Relaxed structures from a DFT study of the reaction In (second layer) + Si (top layer) → In (top layer) + Si (second layer) (direct exchange between the top two layers; the two bonded atoms swap places directly, with no adatom or vacancy to help) on clean Si(001)-2×1

They can include metastable forms and reference structures, such as a clean host or a free molecule. Learned potentials proposed many of the starting structures, and made any amorphous part.

A slab (H32InSi111, net moment 1 μB), relaxed in r2SCAN+rVV10 with the first 64 atoms held:
144
Lattice="15.3748 0 0 0 15.3748 0 0 0 22.5" pbc="T T F"
H 1.922 0.789 6
H 5.766 0.789 6
H 9.609 0.789 6
H 13.453 0.789 6
H 1.922 3.055 6
H 5.766 3.055 6
H 9.609 3.055 6
H 13.453 3.055 6
H 1.922 4.633 6
H 5.766 4.633 6
H 9.609 4.633 6
H 13.453 4.633 6
H 1.922 6.899 6
H 5.766 6.899 6
H 9.609 6.899 6
H 13.453 6.899 6
H 1.922 8.476 6
H 5.766 8.476 6
H 9.609 8.476 6
H 13.453 8.476 6
H 1.922 10.742 6
H 5.766 10.742 6
H 9.609 10.742 6
H 13.453 10.742 6
H 1.922 12.32 6
H 5.766 12.32 6
H 9.609 12.32 6
H 13.453 12.32 6
H 1.922 14.586 6
H 5.766 14.586 6
H 9.609 14.586 6
H 13.453 14.586 6
Si 1.922 1.922 6.968
Si 5.766 1.922 6.968
Si 9.609 1.922 6.968
Si 13.453 1.922 6.968
Si 1.922 5.766 6.968
Si 5.766 5.766 6.968
Si 9.609 5.766 6.968
Si 13.453 5.766 6.968
Si 1.922 9.609 6.968
Si 5.766 9.609 6.968
Si 9.609 9.609 6.968
Si 13.453 9.609 6.968
Si 1.922 13.453 6.968
Si 5.766 13.453 6.968
Si 9.609 13.453 6.968
Si 13.453 13.453 6.968
Si 0 1.922 8.327
Si 3.844 1.922 8.327
Si 7.687 1.922 8.327
Si 11.531 1.922 8.327
Si 0 5.766 8.327
Si 3.844 5.766 8.327
Si 7.687 5.766 8.327
Si 11.531 5.766 8.327
Si 0 9.609 8.327
Si 3.844 9.609 8.327
Si 7.687 9.609 8.327
Si 11.531 9.609 8.327
Si 0 13.453 8.327
Si 3.844 13.453 8.327
Si 7.687 13.453 8.327
Si 11.531 13.453 8.327
Si 3.865 0.003 9.679
Si 3.913 3.85 9.677
Si 11.617 3.846 9.666
Si 15.363 3.844 9.679
Si 7.684 3.851 9.695
Si 3.84 7.701 9.671
Si 7.623 7.674 9.711
Si 11.484 7.66 9.732
Si 15.298 7.694 9.667
Si 3.916 11.536 9.686
Si 7.673 11.532 9.688
Si 11.595 11.534 9.683
Si 15.365 11.534 9.685
Si 7.628 15.373 9.679
Si 11.558 15.363 9.677
Si 15.328 15.373 9.671
Si 1.901 0.008 10.938
Si 1.954 3.847 10.931
Si 9.681 3.789 10.923
Si 1.871 7.708 10.926
Si 1.961 11.537 10.942
Si 9.641 11.47 10.944
Si 9.59 15.285 10.927
Si 5.739 0.031 11.133
Si 5.791 3.887 11.138
Si 13.491 3.858 11.136
Si 9.52 7.519 11.08
Si 5.701 7.734 11.123
Si 13.415 7.707 11.117
Si 13.488 11.546 11.136
Si 13.446 15.366 11.115
Si 5.803 11.559 11.154
Si 9.629 1.846 12.189
Si 1.858 5.779 12.231
Si 1.941 1.93 12.266
Si 9.614 9.536 12.262
Si 1.926 9.617 12.274
Si 9.613 13.384 12.305
Si 1.934 13.463 12.264
Si 13.512 1.912 12.501
Si 5.774 1.965 12.524
Si 9.614 5.512 12.485
Si 5.636 5.831 12.506
Si 13.497 5.803 12.526
Si 13.46 9.623 12.53
Si 13.467 13.469 12.548
Si 5.781 9.644 12.567
Si 5.775 13.5 12.552
Si 11.482 1.941 13.699
Si 7.847 1.991 13.679
Si 3.643 5.694 13.74
Si 0.128 1.818 13.799
Si 3.759 2.068 13.803
Si 11.543 5.781 13.836
Si 0.102 5.898 13.801
Si 0.102 9.517 13.8
Si 3.746 9.745 13.819
Si 7.847 9.725 13.786
Si 11.439 9.735 13.771
Si 3.745 13.383 13.799
Si 11.451 13.351 13.824
Si 0.121 13.576 13.799
Si 7.765 13.749 13.858
In 7.381 6.294 14.349
Si 2.87 0.041 14.536
Si 0.986 3.862 14.522
Si 8.576 4.093 14.45
Si 2.82 7.727 14.53
Si 0.994 11.544 14.535
Si 8.726 11.763 14.471
Si 10.516 15.368 14.52
Si 10.532 7.769 14.588
Si 10.845 3.84 14.915
Si 8.303 0.223 15.239
Si 3.208 3.892 15.239
Si 0.645 0.013 15.265
Si 0.601 7.71 15.27
Si 10.93 11.54 15.274
Si 3.217 11.566 15.26
Si 8.469 8.237 15.564

A slab (H32InSi111, net moment 1 μB), relaxed in r2SCAN+rVV10 with the first 64 atoms held:
144
Lattice="15.3748 0 0 0 15.3748 0 0 0 22.5" pbc="T T F"
H 1.922 0.789 6
H 5.766 0.789 6
H 9.609 0.789 6
H 13.453 0.789 6
H 1.922 3.055 6
H 5.766 3.055 6
H 9.609 3.055 6
H 13.453 3.055 6
H 1.922 4.633 6
H 5.766 4.633 6
H 9.609 4.633 6
H 13.453 4.633 6
H 1.922 6.899 6
H 5.766 6.899 6
H 9.609 6.899 6
H 13.453 6.899 6
H 1.922 8.476 6
H 5.766 8.476 6
H 9.609 8.476 6
H 13.453 8.476 6
H 1.922 10.742 6
H 5.766 10.742 6
H 9.609 10.742 6
H 13.453 10.742 6
H 1.922 12.32 6
H 5.766 12.32 6
H 9.609 12.32 6
H 13.453 12.32 6
H 1.922 14.586 6
H 5.766 14.586 6
H 9.609 14.586 6
H 13.453 14.586 6
Si 1.922 1.922 6.968
Si 5.766 1.922 6.968
Si 9.609 1.922 6.968
Si 13.453 1.922 6.968
Si 1.922 5.766 6.968
Si 5.766 5.766 6.968
Si 9.609 5.766 6.968
Si 13.453 5.766 6.968
Si 1.922 9.609 6.968
Si 5.766 9.609 6.968
Si 9.609 9.609 6.968
Si 13.453 9.609 6.968
Si 1.922 13.453 6.968
Si 5.766 13.453 6.968
Si 9.609 13.453 6.968
Si 13.453 13.453 6.968
Si 0 1.922 8.327
Si 3.844 1.922 8.327
Si 7.687 1.922 8.327
Si 11.531 1.922 8.327
Si 0 5.766 8.327
Si 3.844 5.766 8.327
Si 7.687 5.766 8.327
Si 11.531 5.766 8.327
Si 0 9.609 8.327
Si 3.844 9.609 8.327
Si 7.687 9.609 8.327
Si 11.531 9.609 8.327
Si 0 13.453 8.327
Si 3.844 13.453 8.327
Si 7.687 13.453 8.327
Si 11.531 13.453 8.327
Si 3.906 0 9.678
Si 7.674 0 9.684
Si 11.603 0 9.676
Si 15.361 0 9.685
Si 3.854 3.839 9.674
Si 7.634 3.847 9.691
Si 11.546 3.844 9.688
Si 15.316 3.84 9.674
Si 3.914 7.687 9.69
Si 7.669 7.687 9.693
Si 11.573 7.687 9.699
Si 15.355 7.687 9.684
Si 3.854 11.536 9.674
Si 7.634 11.527 9.691
Si 11.545 11.53 9.688
Si 15.316 11.535 9.674
Si 1.955 0 10.94
Si 9.651 0 10.928
Si 1.89 3.841 10.936
Si 1.951 7.688 10.937
Si 1.89 11.534 10.936
Si 9.59 3.862 10.969
Si 9.619 7.687 10.983
Si 9.59 11.512 10.969
Si 5.79 0 11.133
Si 13.486 0 11.14
Si 5.724 3.832 11.121
Si 13.434 3.83 11.123
Si 13.475 7.687 11.137
Si 5.724 11.543 11.121
Si 13.434 11.544 11.123
Si 5.801 7.688 11.163
Si 1.924 1.922 12.267
Si 9.619 1.915 12.263
Si 1.919 5.764 12.26
Si 9.559 5.774 12.333
Si 1.918 9.612 12.261
Si 9.558 9.6 12.334
Si 1.924 13.453 12.266
Si 9.619 13.459 12.262
Si 5.76 1.916 12.538
Si 13.458 1.92 12.547
Si 5.749 5.729 12.538
Si 13.474 5.746 12.522
Si 5.749 9.646 12.538
Si 13.473 9.629 12.522
Si 5.76 13.459 12.539
Si 13.458 13.455 12.547
Si 3.739 1.814 13.804
Si 11.435 1.805 13.803
Si 0.109 2.029 13.802
Si 7.793 1.982 13.781
Si 7.725 5.513 13.82
Si 0.109 5.649 13.797
Si 11.473 5.815 13.796
Si 3.73 5.865 13.791
Si 3.73 9.512 13.792
Si 11.472 9.561 13.797
Si 0.108 9.724 13.797
Si 7.724 9.862 13.822
Si 0.109 13.345 13.801
Si 7.794 13.391 13.78
Si 3.738 13.562 13.803
Si 11.434 13.571 13.802
Si 0.996 0 14.534
Si 8.698 -0.001 14.506
Si 2.851 3.84 14.54
Si 10.507 3.81 14.529
Si 0.985 7.687 14.523
Si 2.851 11.536 14.54
Si 10.507 11.567 14.529
In 8.382 7.687 14.923
Si 10.993 7.688 15.118
Si 3.211 7.688 15.242
Si 3.217 0.001 15.263
Si 10.917 0.001 15.276
Si 8.292 3.742 15.267
Si 0.626 3.84 15.265
Si 0.626 11.534 15.264
Si 8.292 11.633 15.269

A slab (H32InSi111, net moment 1 μB), relaxed in r2SCAN+rVV10 with the first 64 atoms held:
144
Lattice="15.3748 0 0 0 15.3748 0 0 0 22.5" pbc="T T F"
H 1.922 0.789 6
H 5.766 0.789 6
H 9.609 0.789 6
H 13.453 0.789 6
H 1.922 3.055 6
H 5.766 3.055 6
H 9.609 3.055 6
H 13.453 3.055 6
H 1.922 4.633 6
H 5.766 4.633 6
H 9.609 4.633 6
H 13.453 4.633 6
H 1.922 6.899 6
H 5.766 6.899 6
H 9.609 6.899 6
H 13.453 6.899 6
H 1.922 8.476 6
H 5.766 8.476 6
H 9.609 8.476 6
H 13.453 8.476 6
H 1.922 10.742 6
H 5.766 10.742 6
H 9.609 10.742 6
H 13.453 10.742 6
H 1.922 12.32 6
H 5.766 12.32 6
H 9.609 12.32 6
H 13.453 12.32 6
H 1.922 14.586 6
H 5.766 14.586 6
H 9.609 14.586 6
H 13.453 14.586 6
Si 1.922 1.922 6.968
Si 5.766 1.922 6.968
Si 9.609 1.922 6.968
Si 13.453 1.922 6.968
Si 1.922 5.766 6.968
Si 5.766 5.766 6.968
Si 9.609 5.766 6.968
Si 13.453 5.766 6.968
Si 1.922 9.609 6.968
Si 5.766 9.609 6.968
Si 9.609 9.609 6.968
Si 13.453 9.609 6.968
Si 1.922 13.453 6.968
Si 5.766 13.453 6.968
Si 9.609 13.453 6.968
Si 13.453 13.453 6.968
Si 0 1.922 8.327
Si 3.844 1.922 8.327
Si 7.687 1.922 8.327
Si 11.531 1.922 8.327
Si 0 5.766 8.327
Si 3.844 5.766 8.327
Si 7.687 5.766 8.327
Si 11.531 5.766 8.327
Si 0 9.609 8.327
Si 3.844 9.609 8.327
Si 7.687 9.609 8.327
Si 11.531 9.609 8.327
Si 0 13.453 8.327
Si 3.844 13.453 8.327
Si 7.687 13.453 8.327
Si 11.531 13.453 8.327
Si 7.682 0.004 9.695
Si 11.586 0.002 9.689
Si 3.868 3.844 9.686
Si 7.636 3.844 9.693
Si 11.546 3.844 9.691
Si 15.315 3.844 9.677
Si 3.9 7.694 9.67
Si 7.682 7.683 9.695
Si 11.585 7.685 9.689
Si 15.361 7.692 9.678
Si 3.854 11.531 9.683
Si 7.617 11.531 9.679
Si 11.544 11.531 9.686
Si 15.307 11.531 9.68
Si 3.9 15.368 9.67
Si 15.362 15.371 9.678
Si 1.895 3.843 10.934
Si 1.952 7.691 10.936
Si 1.885 11.531 10.94
Si 9.569 11.531 10.936
Si 1.953 15.371 10.936
Si 9.645 0.032 10.983
Si 9.587 3.844 10.971
Si 9.645 7.655 10.983
Si 5.745 3.844 11.147
Si 13.433 3.844 11.133
Si 5.78 7.706 11.116
Si 13.488 7.701 11.125
Si 5.728 11.531 11.137
Si 13.424 11.531 11.139
Si 5.78 15.357 11.116
Si 13.489 15.362 11.125
Si 1.922 1.92 12.258
Si 9.602 1.962 12.346
Si 9.602 5.725 12.347
Si 1.922 5.766 12.257
Si 1.921 9.609 12.267
Si 9.603 9.609 12.275
Si 1.921 13.452 12.266
Si 9.602 13.453 12.274
Si 5.733 1.888 12.515
Si 13.478 1.905 12.518
Si 5.734 5.8 12.516
Si 13.478 5.783 12.519
Si 5.761 9.614 12.545
Si 13.454 9.613 12.547
Si 5.762 13.448 12.546
Si 13.454 13.449 12.547
Si 3.73 1.805 13.794
Si 11.494 1.811 13.807
Si 7.711 1.876 13.804
Si 0.112 2.023 13.789
Si 0.113 5.663 13.788
Si 7.711 5.808 13.804
Si 3.729 5.883 13.793
Si 11.495 5.88 13.808
Si 3.737 9.504 13.803
Si 11.428 9.515 13.804
Si 0.104 9.717 13.803
Si 7.779 9.764 13.814
Si 0.105 13.344 13.802
Si 7.779 13.296 13.814
Si 11.428 13.55 13.804
Si 3.736 13.559 13.802
Si 2.86 3.844 14.521
Si 0.996 7.69 14.531
Si 8.684 7.765 14.497
Si 2.852 11.532 14.539
Si 10.528 11.533 14.548
Si 8.684 15.294 14.498
Si 0.997 15.371 14.531
Si 10.838 3.846 14.683
Si 0.633 3.843 15.242
Si 3.217 7.69 15.263
Si 10.907 7.696 15.253
Si 0.627 11.531 15.262
Si 8.301 11.529 15.301
Si 3.218 15.373 15.263
Si 10.907 15.369 15.253
In 8.32 3.842 15.421

A slab (H32InSi111, net moment 1 μB), relaxed in r2SCAN+rVV10 with the first 64 atoms held:
144
Lattice="15.3748 0 0 0 15.3748 0 0 0 22.5" pbc="T T F"
H 1.922 0.789 6
H 5.766 0.789 6
H 9.609 0.789 6
H 13.453 0.789 6
H 1.922 3.055 6
H 5.766 3.055 6
H 9.609 3.055 6
H 13.453 3.055 6
H 1.922 4.633 6
H 5.766 4.633 6
H 9.609 4.633 6
H 13.453 4.633 6
H 1.922 6.899 6
H 5.766 6.899 6
H 9.609 6.899 6
H 13.453 6.899 6
H 1.922 8.476 6
H 5.766 8.476 6
H 9.609 8.476 6
H 13.453 8.476 6
H 1.922 10.742 6
H 5.766 10.742 6
H 9.609 10.742 6
H 13.453 10.742 6
H 1.922 12.32 6
H 5.766 12.32 6
H 9.609 12.32 6
H 13.453 12.32 6
H 1.922 14.586 6
H 5.766 14.586 6
H 9.609 14.586 6
H 13.453 14.586 6
Si 1.922 1.922 6.968
Si 5.766 1.922 6.968
Si 9.609 1.922 6.968
Si 13.453 1.922 6.968
Si 1.922 5.766 6.968
Si 5.766 5.766 6.968
Si 9.609 5.766 6.968
Si 13.453 5.766 6.968
Si 1.922 9.609 6.968
Si 5.766 9.609 6.968
Si 9.609 9.609 6.968
Si 13.453 9.609 6.968
Si 1.922 13.453 6.968
Si 5.766 13.453 6.968
Si 9.609 13.453 6.968
Si 13.453 13.453 6.968
Si 0 1.922 8.327
Si 3.844 1.922 8.327
Si 7.687 1.922 8.327
Si 11.531 1.922 8.327
Si 0 5.766 8.327
Si 3.844 5.766 8.327
Si 7.687 5.766 8.327
Si 11.531 5.766 8.327
Si 0 9.609 8.327
Si 3.844 9.609 8.327
Si 7.687 9.609 8.327
Si 11.531 9.609 8.327
Si 0 13.453 8.327
Si 3.844 13.453 8.327
Si 7.687 13.453 8.327
Si 11.531 13.453 8.327
Si 7.673 -0.001 9.688
Si 3.841 3.83 9.671
Si 15.298 3.837 9.667
Si 7.623 3.857 9.711
Si 11.485 3.871 9.732
Si 3.913 7.681 9.677
Si 7.683 7.68 9.694
Si 11.618 7.685 9.666
Si 15.364 7.688 9.678
Si 3.866 11.528 9.68
Si 7.629 11.533 9.68
Si 11.558 11.542 9.677
Si 15.328 11.533 9.671
Si 3.917 15.37 9.686
Si 11.595 15.372 9.683
Si 15.365 15.372 9.685
Si 9.641 0.058 10.944
Si 1.871 3.823 10.926
Si 1.953 7.685 10.931
Si 9.681 7.742 10.92
Si 1.901 11.523 10.938
Si 9.591 11.621 10.928
Si 1.961 15.37 10.942
Si 5.702 3.796 11.124
Si 13.416 3.823 11.118
Si 9.52 4.008 11.08
Si 5.791 7.644 11.138
Si 13.492 7.672 11.135
Si 5.739 11.501 11.133
Si 13.446 11.54 11.114
Si 13.487 15.361 11.136
Si 5.804 15.346 11.155
Si 1.856 5.752 12.23
Si 9.627 9.683 12.189
Si 1.926 1.915 12.275
Si 9.613 1.991 12.263
Si 1.942 9.602 12.268
Si 1.933 13.445 12.261
Si 9.613 13.52 12.307
Si 13.46 1.908 12.531
Si 5.635 5.698 12.506
Si 13.499 5.728 12.527
Si 9.614 6.018 12.481
Si 5.775 9.566 12.524
Si 13.512 9.619 12.5
Si 13.466 13.438 12.548
Si 5.782 1.886 12.568
Si 5.775 13.406 12.555
Si 3.642 5.838 13.737
Si 7.847 9.537 13.68
Si 11.482 9.595 13.697
Si 3.748 1.786 13.819
Si 7.848 1.803 13.79
Si 11.438 1.796 13.772
Si 0.101 2.014 13.802
Si 0.103 5.631 13.803
Si 11.543 5.746 13.833
Si 3.76 9.465 13.805
Si 0.128 9.711 13.799
Si 0.12 13.33 13.796
Si 3.743 13.525 13.798
Si 11.452 13.558 13.826
Si 7.767 13.153 13.862
In 7.372 5.231 14.356
Si 8.572 7.431 14.442
Si 2.821 3.804 14.528
Si 0.99 7.668 14.522
Si 2.869 11.492 14.536
Si 10.52 11.542 14.522
Si 8.729 15.14 14.474
Si 0.995 15.362 14.532
Si 10.53 3.76 14.589
Si 10.841 7.69 14.902
Si 3.213 7.638 15.24
Si 8.308 11.304 15.241
Si 0.603 3.82 15.274
Si 0.644 11.519 15.262
Si 3.217 15.34 15.26
Si 10.932 15.367 15.28
Si 8.469 3.291 15.57
